Relaxed structures from a DFT study of Ag on Mo's site in free-standing monolayer 2H-MoS2

They can include metastable forms and reference structures, such as a clean host or a free molecule. Learned potentials proposed many of the starting structures, and made any amorphous part.

A slab (AgMo35S72, net moment 1 μB), relaxed in HSE06:
108
Lattice="18.902 0 0 -9.451 16.3696 0 0 0 19" pbc="T T F"
S 7.529 15.26 7.833
S 12.599 1.825 8.035
S 15.783 1.807 8.033
S 0.029 2.025 7.971
S 14.178 4.545 8.035
S -1.578 4.608 8.038
S 1.604 4.604 8.05
S 11.028 4.55 8.046
S -3.152 7.29 8.039
S 0.003 7.297 8.042
S 3.155 7.286 8.048
S 9.455 7.275 8.045
S 12.601 7.275 8.043
S -4.713 9.995 8.039
S -1.574 10.004 8.043
S 1.562 9.997 8.044
S 4.701 9.977 8.038
S 7.88 9.998 8.034
S 11.026 10.006 8.035
S 6.213 12.646 8.018
S -6.249 12.698 8.038
S -3.13 12.723 8.042
S -0.012 12.723 8.044
S 3.099 12.702 8.027
S 9.456 12.765 8.031
S -7.678 15.38 7.967
S 4.608 15.428 8.018
S -4.66 15.456 8.05
S -1.563 15.458 8.048
S 1.54 15.452 8.039
S 3.167 1.828 8.071
S 6.316 1.829 8.058
S 9.453 1.825 8.052
S 4.742 4.554 8.057
S 7.884 4.552 8.054
S 6.307 7.274 8.052
Ag 9.286 16.27 9.249
Mo 7.77 13.62 9.53
Mo 6.229 16.29 9.532
Mo 6.337 0.003 9.603
Mo 9.448 0.001 9.599
Mo 4.743 2.738 9.609
Mo 7.888 2.736 9.605
Mo 11.034 2.732 9.593
Mo 14.192 2.719 9.574
Mo -1.521 2.789 9.576
Mo 1.603 2.8 9.606
Mo -3.159 5.476 9.584
Mo 0.006 5.495 9.594
Mo 3.171 5.486 9.602
Mo 6.314 5.463 9.604
Mo 9.459 5.461 9.598
Mo 12.606 5.455 9.59
Mo -4.725 8.185 9.591
Mo -1.576 8.193 9.594
Mo 1.574 8.192 9.598
Mo 4.725 8.182 9.598
Mo 7.883 8.19 9.593
Mo 11.027 8.19 9.589
Mo -6.288 10.896 9.584
Mo -3.143 10.908 9.594
Mo -0.006 10.909 9.597
Mo 3.131 10.9 9.592
Mo 6.276 10.874 9.58
Mo 9.451 10.932 9.573
Mo -4.689 13.627 9.594
Mo -1.569 13.637 9.599
Mo 1.555 13.631 9.592
Mo 4.661 13.604 9.57
Mo -7.795 13.658 9.574
Mo -6.224 16.357 9.605
Mo 3.105 16.368 9.581
S 3.156 1.822 11.145
S 9.464 1.824 11.147
S 12.618 1.821 11.131
S 15.796 1.774 11.082
S 11.036 4.55 11.143
S 14.184 4.531 11.131
S -1.584 4.588 11.13
S -3.154 7.282 11.14
S -0.002 7.295 11.149
S 6.312 7.284 11.147
S 9.458 7.283 11.142
S 12.601 7.275 11.138
S -4.722 9.997 11.14
S -1.577 10.002 11.147
S 1.566 10.002 11.149
S 4.712 9.992 11.144
S 7.886 10.017 11.131
S 11.016 10.019 11.13
S -6.27 12.704 11.128
S -3.135 12.72 11.15
S -0.006 12.724 11.149
S 3.12 12.714 11.142
S 6.249 12.687 11.105
S 9.435 12.794 11.081
S 7.658 15.335 11.137
S 4.66 15.438 11.106
S 1.559 15.454 11.144
S 6.318 1.826 11.155
S 0.011 1.989 11.167
S 1.594 4.605 11.15
S 4.74 4.559 11.155
S 7.89 4.555 11.152
S 3.154 7.291 11.153
S -7.722 15.384 11.166
S -4.666 15.448 11.15
S -1.56 15.456 11.154

A slab (AgMo35S72, net moment 3 μB), relaxed in HSE06:
108
Lattice="18.902 0 0 -9.451 16.3696 0 0 0 19" pbc="T T F"
S 0.023 2.055 7.881
S 1.601 4.629 7.944
S 0 7.311 7.949
S 3.12 12.714 7.95
S 7.704 15.334 7.916
S -7.759 15.391 7.906
S -4.688 15.451 7.949
S 3.161 1.831 7.969
S 6.316 1.825 7.955
S 9.463 1.82 7.956
S 12.618 1.815 7.956
S 15.804 1.787 7.981
S 7.889 4.547 7.955
S 11.038 4.542 7.956
S 14.187 4.532 7.957
S -1.577 4.613 7.955
S 4.742 4.558 7.954
S -3.154 7.29 7.954
S 3.157 7.298 7.951
S 6.309 7.274 7.956
S 9.459 7.269 7.956
S 12.606 7.267 7.956
S -4.723 9.998 7.954
S -1.579 10.011 7.952
S 1.565 10.009 7.952
S 4.708 9.988 7.951
S 7.875 9.991 7.955
S 11.026 9.994 7.956
S -6.275 12.709 7.951
S -3.141 12.726 7.952
S -0.008 12.729 7.952
S 6.243 12.669 7.95
S 9.444 12.731 7.971
S 4.665 15.43 7.958
S -1.568 15.459 7.953
S 1.56 15.453 7.954
Mo 6.32 0.001 9.503
Mo 9.45 -0.001 9.504
Ag 0.118 0.16 9.494
Mo 4.744 2.74 9.502
Mo 7.89 2.73 9.504
Mo 11.041 2.725 9.504
Mo 14.2 2.712 9.504
Mo -1.53 2.81 9.503
Mo 1.611 2.839 9.501
Mo 12.612 5.448 9.504
Mo -3.156 5.477 9.504
Mo 0.01 5.511 9.503
Mo 3.172 5.494 9.503
Mo 6.315 5.459 9.504
Mo 9.463 5.452 9.504
Mo -4.726 8.185 9.504
Mo -1.577 8.2 9.504
Mo 1.575 8.201 9.504
Mo 4.726 8.185 9.504
Mo 7.883 8.177 9.504
Mo 11.032 8.176 9.504
Mo -6.293 10.899 9.504
Mo -3.149 10.912 9.504
Mo -0.008 10.916 9.504
Mo 3.134 10.904 9.505
Mo 6.276 10.874 9.505
Mo 9.448 10.901 9.504
Mo -7.835 13.6 9.503
Mo -4.706 13.632 9.503
Mo -1.574 13.64 9.504
Mo 1.559 13.633 9.505
Mo 4.68 13.606 9.505
Mo 7.796 13.572 9.506
Mo 6.261 16.277 9.506
Mo -6.238 16.356 9.501
Mo 3.124 16.363 9.505
S 3.16 1.83 11.034
S 15.804 1.789 11.028
S 9.445 12.732 11.037
S 6.314 1.825 11.051
S 9.463 1.82 11.052
S 12.618 1.815 11.053
S 0.024 2.05 11.119
S 7.889 4.547 11.052
S 11.037 4.542 11.052
S 14.187 4.533 11.052
S -1.576 4.612 11.051
S 1.601 4.627 11.061
S 4.742 4.557 11.052
S -3.153 7.29 11.054
S 0 7.31 11.058
S 3.157 7.297 11.057
S 6.309 7.274 11.052
S 9.459 7.268 11.053
S 12.606 7.267 11.053
S -4.723 9.999 11.054
S -1.579 10.01 11.056
S 1.565 10.008 11.057
S 4.708 9.987 11.058
S 7.875 9.99 11.054
S 11.027 9.995 11.052
S -6.275 12.71 11.055
S -3.142 12.727 11.055
S -0.009 12.729 11.056
S 3.119 12.714 11.06
S 6.243 12.669 11.06
S 7.702 15.333 11.097
S -7.763 15.394 11.095
S 4.664 15.43 11.052
S -4.69 15.451 11.056
S -1.569 15.46 11.054
S 1.559 15.453 11.055

A slab (AgMo35S72, net moment 5 μB), relaxed in HSE06:
108
Lattice="18.902 0 0 -9.451 16.3696 0 0 0 19" pbc="T T F"
S 0 1.964 7.914
S -1.581 4.597 7.943
S 1.582 4.596 7.943
S 0 7.297 7.949
S -4.716 9.996 7.95
S -1.571 10.005 7.949
S 1.572 10.005 7.949
S 4.717 9.995 7.95
S -6.261 12.702 7.942
S -3.132 12.721 7.948
S 0 12.728 7.949
S 3.132 12.721 7.948
S 6.261 12.701 7.942
S -7.749 15.387 7.913
S -4.679 15.441 7.942
S 4.68 15.441 7.942
S 7.751 15.388 7.914
S -1.564 15.456 7.95
S 1.564 15.456 7.95
S 3.152 1.82 7.967
S 6.308 1.821 7.952
S 9.451 1.821 7.952
S 12.595 1.82 7.952
S 15.752 1.819 7.968
S 7.878 4.548 7.952
S 11.025 4.548 7.952
S 4.731 4.552 7.952
S 14.172 4.552 7.953
S -3.153 7.287 7.95
S 3.153 7.287 7.95
S 6.303 7.274 7.952
S 9.451 7.273 7.952
S 12.6 7.274 7.952
S 7.874 9.997 7.952
S 11.028 9.997 7.952
S 9.451 12.731 7.967
Ag 0.002 -0.001 9.499
Mo 9.451 0 9.5
Mo 4.735 2.733 9.5
Mo 7.879 2.73 9.5
Mo 11.023 2.73 9.5
Mo 14.168 2.733 9.5
Mo -1.594 2.807 9.501
Mo 1.595 2.806 9.501
Mo -3.157 5.477 9.5
Mo 0.001 5.49 9.501
Mo 3.158 5.477 9.501
Mo 6.304 5.458 9.5
Mo 9.451 5.456 9.5
Mo 12.599 5.458 9.5
Mo -4.725 8.185 9.5
Mo -1.576 8.195 9.5
Mo 1.576 8.195 9.5
Mo 4.726 8.185 9.5
Mo 7.876 8.181 9.5
Mo 11.027 8.181 9.5
Mo -6.286 10.896 9.5
Mo -3.142 10.907 9.5
Mo 0 10.913 9.5
Mo 3.142 10.907 9.5
Mo 6.287 10.896 9.5
Mo 9.451 10.903 9.5
Mo -7.818 13.586 9.5
Mo -4.696 13.625 9.5
Mo -1.566 13.637 9.5
Mo 1.566 13.637 9.5
Mo 4.697 13.624 9.5
Mo 7.818 13.586 9.5
Mo -6.223 16.347 9.5
Mo 6.223 16.346 9.5
Mo -3.129 16.366 9.5
Mo 3.129 16.365 9.5
S 3.152 1.819 11.033
S 6.308 1.821 11.048
S 9.451 1.82 11.049
S 12.595 1.82 11.048
S 15.752 1.818 11.032
S 7.878 4.548 11.048
S 11.025 4.548 11.048
S 4.731 4.552 11.048
S 14.172 4.552 11.048
S 6.303 7.274 11.049
S 9.451 7.273 11.048
S 12.6 7.275 11.049
S 7.874 9.997 11.048
S 11.028 9.997 11.048
S 9.451 12.731 11.033
S 0 1.963 11.087
S -1.581 4.597 11.059
S 1.582 4.596 11.058
S -3.153 7.287 11.051
S 0 7.297 11.052
S 3.153 7.287 11.051
S -4.716 9.996 11.05
S -1.572 10.006 11.051
S 1.572 10.005 11.051
S 4.717 9.995 11.051
S -6.261 12.702 11.058
S -3.131 12.721 11.052
S 0 12.728 11.051
S 3.132 12.721 11.052
S 6.262 12.701 11.058
S -7.749 15.387 11.086
S -4.679 15.441 11.058
S 4.679 15.441 11.058
S 7.751 15.388 11.086
S -1.563 15.456 11.05
S 1.564 15.456 11.05

A slab (AgMo35S72, net moment 3 μB), relaxed in HSE06:
108
Lattice="18.902 0 0 -9.451 16.3696 0 0 0 19" pbc="T T F"
S 0.021 2.049 7.883
S 1.599 4.626 7.941
S -3.156 7.288 7.949
S -0.002 7.308 7.945
S 3.154 7.295 7.947
S -4.725 9.997 7.95
S -1.582 10.009 7.948
S 1.563 10.007 7.947
S 4.706 9.986 7.946
S -6.277 12.708 7.947
S -3.144 12.725 7.948
S -0.011 12.728 7.948
S 3.117 12.712 7.945
S 6.24 12.667 7.944
S 7.701 15.331 7.909
S -7.767 15.392 7.908
S -4.692 15.45 7.946
S -1.571 15.458 7.949
S 1.557 15.452 7.949
S 3.158 1.828 7.967
S 6.312 1.823 7.952
S 9.46 1.818 7.952
S 12.615 1.813 7.951
S 15.802 1.786 7.976
S 7.886 4.545 7.951
S 11.035 4.54 7.951
S 14.184 4.531 7.952
S -1.579 4.611 7.952
S 4.739 4.556 7.951
S 6.306 7.272 7.952
S 9.457 7.267 7.951
S 12.603 7.265 7.951
S 7.872 9.989 7.951
S 11.024 9.993 7.952
S 9.442 12.729 7.967
S 4.663 15.428 7.953
Mo 6.317 0 9.5
Ag 0.118 0.161 9.501
Mo 4.741 2.738 9.5
Mo 7.888 2.728 9.5
Mo 11.038 2.723 9.5
Mo 14.198 2.71 9.5
Mo -1.532 2.809 9.5
Mo 1.609 2.837 9.5
Mo 12.61 5.446 9.5
Mo -3.159 5.476 9.5
Mo 0.007 5.509 9.5
Mo 3.169 5.492 9.5
Mo 6.312 5.457 9.5
Mo 9.46 5.451 9.5
Mo -1.58 8.199 9.5
Mo 1.573 8.199 9.5
Mo 4.724 8.183 9.5
Mo 7.88 8.175 9.5
Mo 11.03 8.175 9.5
Mo 14.173 8.184 9.5
Mo -3.152 10.91 9.5
Mo -0.01 10.914 9.5
Mo 3.132 10.902 9.5
Mo 6.274 10.872 9.5
Mo 9.446 10.899 9.5
Mo 12.606 10.898 9.5
Mo -7.838 13.598 9.5
Mo -4.709 13.63 9.5
Mo -1.576 13.638 9.5
Mo 1.557 13.631 9.5
Mo 4.678 13.604 9.5
Mo 7.794 13.569 9.5
Mo 6.259 16.275 9.5
Mo -6.241 16.354 9.5
Mo -0.003 16.367 9.5
Mo 3.121 16.362 9.5
S 3.158 1.828 11.033
S 6.312 1.823 11.048
S 9.46 1.818 11.047
S 12.615 1.813 11.048
S 15.802 1.786 11.023
S 7.886 4.545 11.048
S 11.035 4.54 11.048
S 14.184 4.531 11.047
S -1.579 4.611 11.048
S 4.739 4.556 11.048
S -3.156 7.288 11.05
S 6.306 7.272 11.048
S 9.457 7.267 11.048
S 12.603 7.265 11.048
S -4.725 9.997 11.05
S 7.873 9.989 11.049
S 11.024 9.993 11.047
S 9.442 12.729 11.033
S 4.663 15.428 11.046
S 0.021 2.05 11.117
S 1.599 4.627 11.059
S -0.002 7.308 11.054
S 3.154 7.295 11.053
S -1.582 10.009 11.051
S 1.562 10.007 11.052
S 4.706 9.986 11.053
S -6.277 12.707 11.053
S -3.144 12.725 11.051
S -0.011 12.728 11.051
S 3.117 12.712 11.054
S 6.24 12.667 11.055
S 7.701 15.331 11.09
S -7.767 15.391 11.092
S -4.692 15.45 11.054
S -1.571 15.458 11.05
S 1.557 15.452 11.051

A slab (AgMo35S72, charge -1, net moment 4 μB), relaxed in r2SCAN+rVV10:
108
Lattice="19.0338 0 0 -9.5169 16.4837 0 0 0 19" pbc="T T F"
S -0.014 2.013 7.889
S -1.596 4.643 7.943
S 1.594 4.636 7.944
S 0 7.354 7.949
S -6.294 12.78 7.943
S -3.147 12.806 7.949
S -7.777 15.464 7.888
S -4.702 15.545 7.943
S 7.796 15.49 7.92
S 3.166 1.827 7.967
S 6.351 1.832 7.953
S 9.52 1.832 7.955
S 12.69 1.831 7.956
S 15.877 1.815 7.974
S 4.762 4.582 7.953
S 7.934 4.58 7.955
S 11.105 4.579 7.956
S 14.275 4.578 7.956
S -3.175 7.342 7.951
S 3.175 7.341 7.951
S 6.347 7.328 7.955
S 9.518 7.327 7.956
S 12.689 7.325 7.955
S -4.745 10.063 7.951
S -1.581 10.076 7.95
S 1.582 10.076 7.951
S 4.746 10.065 7.951
S 7.931 10.074 7.956
S 11.103 10.073 7.956
S 0.001 12.815 7.951
S 3.15 12.807 7.95
S 6.302 12.786 7.954
S 9.511 12.843 7.974
S 4.708 15.548 7.954
S -1.571 15.562 7.951
S 1.574 15.561 7.952
Ag 0.237 0.132 9.486
Mo 4.762 2.749 9.506
Mo 7.935 2.748 9.509
Mo 11.105 2.748 9.511
Mo 14.277 2.746 9.511
Mo -1.6 2.842 9.507
Mo 1.594 2.831 9.503
Mo -3.18 5.522 9.51
Mo 0 5.538 9.508
Mo 3.18 5.519 9.508
Mo 6.347 5.497 9.509
Mo 9.519 5.495 9.51
Mo 12.69 5.495 9.511
Mo -4.757 8.243 9.511
Mo 4.757 8.243 9.51
Mo 7.932 8.243 9.51
Mo 11.104 8.242 9.511
Mo -1.586 8.255 9.51
Mo 1.586 8.254 9.51
Mo -6.324 10.968 9.51
Mo -3.16 10.982 9.51
Mo 0 10.988 9.511
Mo 3.161 10.982 9.511
Mo 6.324 10.967 9.511
Mo 9.516 10.991 9.511
Mo -7.855 13.678 9.507
Mo -4.72 13.714 9.508
Mo -1.574 13.729 9.51
Mo 1.575 13.729 9.511
Mo 4.721 13.714 9.512
Mo 7.863 13.707 9.514
Mo -6.264 16.447 9.503
Mo 6.285 16.439 9.513
Mo -3.145 16.477 9.508
Mo 0.001 16.481 9.51
Mo 3.143 16.477 9.512
S 3.164 1.826 11.041
S 15.88 1.817 11.047
S 9.514 12.843 11.048
S 6.348 1.833 11.063
S 9.519 1.833 11.065
S 12.69 1.831 11.066
S -0.013 1.998 11.111
S -1.594 4.641 11.074
S 1.594 4.631 11.069
S 4.761 4.58 11.063
S 7.933 4.58 11.064
S 11.104 4.579 11.065
S 14.276 4.579 11.065
S -3.174 7.341 11.069
S 3.174 7.339 11.068
S 6.347 7.327 11.065
S 9.518 7.327 11.065
S 12.689 7.326 11.066
S 0.001 7.352 11.07
S -4.746 10.063 11.07
S -1.581 10.075 11.071
S 1.582 10.075 11.07
S 4.746 10.064 11.07
S 7.931 10.074 11.066
S 11.104 10.073 11.065
S -6.295 12.783 11.074
S -3.148 12.807 11.07
S 0 12.815 11.071
S 3.149 12.807 11.073
S 6.302 12.784 11.07
S -7.789 15.472 11.112
S -4.707 15.548 11.07
S 4.706 15.548 11.071
S 7.793 15.487 11.109
S -1.573 15.562 11.068
S 1.572 15.561 11.07

A slab (AgMo35S72, charge -1, net moment 2 μB), relaxed in r2SCAN+rVV10:
108
Lattice="19.0338 0 0 -9.5169 16.4837 0 0 0 19" pbc="T T F"
S -0.01 2.05 7.878
S -1.597 4.649 7.946
S 1.598 4.65 7.942
S 0 7.362 7.948
S -6.3 12.78 7.948
S -7.782 15.468 7.9
S -4.699 15.543 7.943
S 7.8 15.495 7.94
S 3.164 1.827 7.967
S 6.351 1.832 7.953
S 9.523 1.832 7.959
S 12.693 1.829 7.961
S 15.885 1.813 7.98
S 4.765 4.583 7.952
S 7.936 4.58 7.956
S 11.107 4.578 7.96
S 14.276 4.575 7.96
S -3.176 7.344 7.954
S 3.177 7.347 7.951
S 6.349 7.329 7.957
S 9.52 7.325 7.959
S 12.69 7.324 7.959
S -4.747 10.064 7.954
S -1.582 10.079 7.953
S 1.582 10.08 7.954
S 4.748 10.068 7.955
S 7.931 10.071 7.959
S 11.103 10.07 7.96
S -3.148 12.806 7.951
S 0.001 12.816 7.955
S 3.15 12.808 7.956
S 6.305 12.787 7.963
S 9.509 12.833 7.975
S 4.702 15.544 7.959
S -1.57 15.561 7.953
S 1.573 15.56 7.957
Ag 0.259 0.19 9.492
Mo 4.762 2.749 9.505
Mo 7.935 2.748 9.511
Mo 11.107 2.747 9.515
Mo 14.28 2.742 9.515
Mo -1.592 2.845 9.508
Mo 1.593 2.846 9.501
Mo -3.181 5.523 9.513
Mo 0.002 5.548 9.508
Mo 3.184 5.525 9.507
Mo 6.348 5.496 9.51
Mo 9.52 5.494 9.514
Mo 12.692 5.494 9.515
Mo -4.757 8.243 9.514
Mo 4.759 8.245 9.512
Mo 7.933 8.241 9.514
Mo 11.105 8.239 9.515
Mo -1.586 8.258 9.513
Mo 1.587 8.258 9.511
Mo -6.326 10.968 9.514
Mo -3.162 10.983 9.514
Mo -0.001 10.99 9.515
Mo 3.161 10.984 9.516
Mo 6.326 10.966 9.517
Mo 9.515 10.986 9.516
Mo -7.869 13.673 9.511
Mo -4.72 13.714 9.51
Mo -1.575 13.73 9.513
Mo 1.575 13.729 9.517
Mo 4.719 13.714 9.519
Mo 7.872 13.706 9.521
Mo -6.265 16.439 9.503
Mo 6.286 16.424 9.518
Mo -3.145 16.478 9.509
Mo 0 16.481 9.514
Mo 3.142 16.477 9.518
S 3.16 1.827 11.037
S 15.89 1.817 11.048
S 6.346 1.833 11.063
S 9.519 1.833 11.069
S 12.693 1.831 11.072
S -0.006 2.039 11.122
S -1.592 4.646 11.072
S 1.598 4.643 11.068
S 4.762 4.58 11.062
S 7.933 4.579 11.066
S 11.105 4.578 11.07
S 14.278 4.576 11.069
S -3.174 7.343 11.072
S 3.176 7.342 11.069
S 6.347 7.325 11.067
S 9.519 7.324 11.07
S 12.69 7.324 11.071
S 0.002 7.358 11.073
S -4.747 10.065 11.073
S -1.582 10.077 11.074
S 1.581 10.077 11.074
S 4.747 10.065 11.075
S 7.931 10.07 11.072
S 11.104 10.07 11.07
S -6.299 12.784 11.075
S -3.15 12.808 11.074
S -0.002 12.816 11.075
S 3.148 12.806 11.08
S 6.304 12.784 11.075
S 9.515 12.833 11.057
S -7.791 15.477 11.103
S -4.705 15.547 11.072
S 4.701 15.546 11.079
S 7.798 15.493 11.1
S -1.575 15.563 11.071
S 1.57 15.561 11.076

A slab (AgMo35S72, charge -1), relaxed in r2SCAN+rVV10:
108
Lattice="19.0338 0 0 -9.5169 16.4837 0 0 0 19" pbc="T T F"
S -0.001 2.283 7.795
S 3.136 1.804 8.047
S 6.337 1.829 8.05
S 12.695 1.829 8.049
S 15.896 1.804 8.046
S 4.761 4.579 8.047
S 14.271 4.579 8.046
S -1.618 4.707 8.029
S 1.617 4.706 8.03
S -0.001 7.397 8.038
S -7.821 15.466 8.021
S 7.82 15.466 8.02
S 9.516 1.832 8.057
S 7.931 4.577 8.061
S 11.101 4.577 8.06
S 6.347 7.325 8.069
S 9.516 7.32 8.073
S 12.685 7.325 8.069
S -3.185 7.37 8.053
S 3.183 7.37 8.053
S -4.756 10.074 8.066
S -1.587 10.097 8.06
S 1.585 10.097 8.06
S 4.754 10.074 8.066
S 7.931 10.058 8.081
S 11.101 10.058 8.081
S -6.331 12.783 8.078
S -3.163 12.813 8.062
S -0.001 12.825 8.059
S 3.161 12.813 8.062
S 6.33 12.782 8.078
S 9.516 12.791 8.099
S -4.716 15.539 8.054
S 4.714 15.539 8.053
S -1.577 15.563 8.055
S 1.575 15.563 8.054
Ag 0 0.311 9.28
Mo -1.548 2.853 9.54
Mo 1.546 2.853 9.541
Mo 9.516 0 9.613
Mo 4.735 2.739 9.593
Mo 7.924 2.744 9.611
Mo 11.108 2.744 9.61
Mo 14.297 2.739 9.592
Mo -3.195 5.543 9.601
Mo 3.194 5.543 9.601
Mo 6.34 5.487 9.615
Mo 9.516 5.485 9.621
Mo 12.692 5.487 9.614
Mo -0.001 5.582 9.587
Mo 7.929 8.228 9.632
Mo 11.103 8.228 9.632
Mo -4.761 8.251 9.623
Mo -1.588 8.273 9.614
Mo 1.586 8.273 9.614
Mo 4.759 8.251 9.623
Mo -6.329 10.964 9.633
Mo -3.168 10.992 9.624
Mo -0.001 11.003 9.62
Mo 3.166 10.992 9.624
Mo 6.328 10.964 9.633
Mo 9.516 10.964 9.646
Mo -4.736 13.718 9.624
Mo -1.581 13.735 9.618
Mo 1.579 13.735 9.618
Mo 4.734 13.718 9.624
Mo -6.326 16.4 9.606
Mo 6.325 16.4 9.605
Mo -3.156 16.48 9.608
Mo 3.155 16.481 9.607
Mo 7.912 13.67 9.65
Mo 11.12 13.67 9.651
S 3.097 1.819 11.104
S 15.935 1.819 11.103
S -1.598 4.649 11.126
S 1.596 4.649 11.126
S 6.32 1.833 11.158
S 9.516 1.832 11.166
S 12.712 1.833 11.157
S -0.001 2.114 11.181
S 4.747 4.563 11.159
S 7.925 4.568 11.171
S 11.107 4.568 11.171
S 14.286 4.563 11.159
S -3.174 7.349 11.174
S 3.172 7.349 11.174
S 6.338 7.312 11.179
S 9.516 7.308 11.185
S 12.694 7.312 11.179
S -0.001 7.368 11.172
S -4.747 10.068 11.189
S -1.583 10.088 11.18
S 1.582 10.088 11.18
S 4.745 10.068 11.189
S 7.922 10.051 11.194
S 11.11 10.051 11.194
S -6.314 12.782 11.191
S -3.158 12.818 11.183
S -0.001 12.828 11.179
S 3.156 12.818 11.182
S 6.312 12.782 11.191
S 9.516 12.795 11.205
S -7.83 15.496 11.18
S 7.829 15.497 11.178
S -4.724 15.558 11.169
S -1.581 15.571 11.171
S 1.58 15.571 11.171
S 4.722 15.558 11.169

A slab (AgMo35S72, charge -1, net moment 4 μB), relaxed in HSE06:
108
Lattice="18.902 0 0 -9.451 16.3696 0 0 0 19" pbc="T T F"
S -0.01 2.006 7.895
S -1.585 4.612 7.947
S 1.584 4.608 7.949
S -6.249 12.691 7.947
S -7.718 15.358 7.895
S -4.668 15.437 7.949
S 7.725 15.373 7.919
S 3.146 1.816 7.976
S 6.307 1.82 7.959
S 9.454 1.82 7.96
S 12.601 1.818 7.96
S 15.766 1.801 7.98
S 7.879 4.549 7.96
S 11.027 4.548 7.96
S 14.176 4.548 7.961
S 4.73 4.552 7.959
S -3.153 7.292 7.956
S 0 7.304 7.954
S 3.152 7.291 7.956
S 6.303 7.277 7.96
S 9.452 7.276 7.96
S 12.601 7.275 7.96
S -4.713 9.993 7.956
S -1.571 10.006 7.955
S 1.57 10.006 7.955
S 4.712 9.994 7.956
S 7.875 10.003 7.96
S 11.026 10.003 7.961
S -3.125 12.717 7.954
S 0 12.726 7.955
S 3.126 12.717 7.954
S 6.254 12.694 7.958
S 9.443 12.753 7.981
S 4.669 15.438 7.958
S -1.56 15.454 7.956
S 1.56 15.453 7.956
Ag 0.22 0.126 9.491
Mo 4.732 2.732 9.505
Mo 7.88 2.73 9.507
Mo 11.027 2.729 9.507
Mo 14.177 2.727 9.507
Mo -1.588 2.825 9.504
Mo 1.585 2.819 9.502
Mo -3.159 5.485 9.507
Mo 0 5.502 9.506
Mo 3.159 5.484 9.506
Mo 6.304 5.459 9.507
Mo 9.453 5.457 9.507
Mo 12.601 5.457 9.507
Mo -4.723 8.186 9.507
Mo -1.575 8.198 9.507
Mo 1.575 8.198 9.507
Mo 4.723 8.186 9.507
Mo 7.877 8.185 9.507
Mo 11.027 8.184 9.507
Mo -6.28 10.891 9.507
Mo -3.138 10.906 9.507
Mo -0.001 10.912 9.507
Mo 3.137 10.906 9.508
Mo 6.279 10.889 9.507
Mo 9.45 10.913 9.507
Mo -7.798 13.582 9.505
Mo -4.686 13.618 9.506
Mo -1.563 13.634 9.507
Mo 1.563 13.633 9.508
Mo 4.684 13.617 9.508
Mo 7.802 13.607 9.509
Mo -6.217 16.333 9.502
Mo 6.234 16.323 9.508
Mo -3.122 16.363 9.506
Mo 0 16.367 9.507
Mo 3.118 16.362 9.507
S 3.144 1.815 11.03
S 15.768 1.803 11.033
S 9.446 12.754 11.033
S 6.305 1.82 11.052
S 9.453 1.82 11.054
S 12.601 1.819 11.054
S -0.009 1.997 11.105
S 7.878 4.548 11.054
S 11.027 4.548 11.054
S 14.177 4.547 11.053
S -1.583 4.61 11.064
S 1.583 4.604 11.06
S 4.729 4.55 11.052
S -3.152 7.291 11.058
S 0 7.303 11.06
S 3.152 7.289 11.058
S 6.303 7.276 11.054
S 9.452 7.275 11.054
S 12.601 7.275 11.055
S -4.713 9.994 11.058
S -1.571 10.006 11.06
S 1.57 10.006 11.06
S 4.712 9.994 11.059
S 7.876 10.003 11.054
S 11.027 10.003 11.054
S -6.25 12.693 11.064
S -3.126 12.718 11.06
S -0.001 12.726 11.06
S 3.125 12.717 11.061
S 6.254 12.693 11.058
S -7.726 15.363 11.105
S -4.672 15.439 11.06
S 4.669 15.439 11.058
S 7.722 15.371 11.1
S -1.562 15.454 11.058
S 1.56 15.453 11.059
